Relaxed point defects in Ni3Be2 (R-3m)

Each is one defect in a periodic cell, named by the atoms that it adds and removes. Nearby atoms may have rearranged, and its site needn't be the most stable one. Unless it was free, the lattice is the bulk crystal's, which may come from another functional.

One interstitial C atom (Be28CNi42), relaxed in PBEsol with the lattice free:
71
Lattice="3.689 4.2598 7.7591 5.5351 -1.0645 -7.758 -1.8442 5.3263 -7.758" pbc="T T T"
Ni 3.755 4.293 -13.056
Be 3.724 4.249 -10.835
Ni 5.562 5.294 -10.245
Ni 3.704 2.099 -10.105
Ni 1.87 5.329 -10.105
Be 5.565 3.163 -9.332
Be 3.679 6.309 -9.258
Be 1.854 3.185 -9.141
Ni 5.56 1.033 -8.727
Ni 3.752 4.167 -8.627
Ni 0.055 4.338 -8.627
Ni 5.557 5.459 -7.831
Ni 3.689 1.977 -7.715
Ni 1.983 5.378 -7.714
C 5.542 7.446 -7.342
Ni 1.854 3.185 -6.856
Ni 5.532 3.239 -6.941
Ni 3.832 6.441 -6.662
Ni 7.269 6.464 -6.663
Be 5.52 1.066 -6.328
Be 0.008 4.251 -6.254
Be 3.7 4.251 -6.254
Be 5.544 7.445 -5.64
Ni 3.697 2.095 -5.362
Ni 1.876 5.325 -5.362
Ni 5.553 5.245 -5.297
Be 5.554 3.136 -4.703
Be 1.854 3.184 -4.666
Be 0.046 6.413 -4.704
Be 3.684 -0.045 -4.527
Be 3.736 6.384 -4.526
Be 7.366 6.41 -4.527
Ni 5.543 1.044 -3.903
Ni 1.838 1.063 -3.903
Ni 3.699 4.231 -3.903
Ni 0.025 4.259 -3.903
Ni 7.38 4.255 -3.903
Ni 1.863 7.45 -3.903
Ni 5.543 7.445 -3.625
Be 7.388 2.119 -3.447
Be -0.006 2.145 -3.152
Be 3.684 2.093 -3.152
Be 1.884 5.315 -3.152
Be 5.53 5.293 -3.076
Be 3.687 8.532 -3.076
Ni 1.854 3.184 -2.458
Ni 5.516 3.179 -2.487
Ni 3.678 6.386 -2.346
Be 1.862 1.083 -1.574
Be 3.669 4.242 -1.574
Be 7.336 4.302 -1.5
Be 1.926 7.463 -1.5
Ni 7.388 2.119 -1.392
Ni 3.71 2.144 -0.968
Ni 1.826 5.312 -0.968
Ni 5.444 5.31 -0.868
Ni 5.66 3.1 -0.073
Ni 9.101 3.125 -0.073
Ni 1.853 3.184 -0.086
Ni 3.58 6.459 0.044
Ni 1.813 1.016 0.817
Ni 3.751 4.233 0.818
Ni 7.374 4.103 1.096
Be 3.699 2.092 1.431
Be 1.876 5.329 1.431
Be 5.543 5.312 1.505
Ni 1.853 3.184 2.244
Ni 3.678 6.393 2.397
Ni 5.478 3.211 2.461
Be 3.65 4.265 3.055
Ni 3.707 4.275 5.271
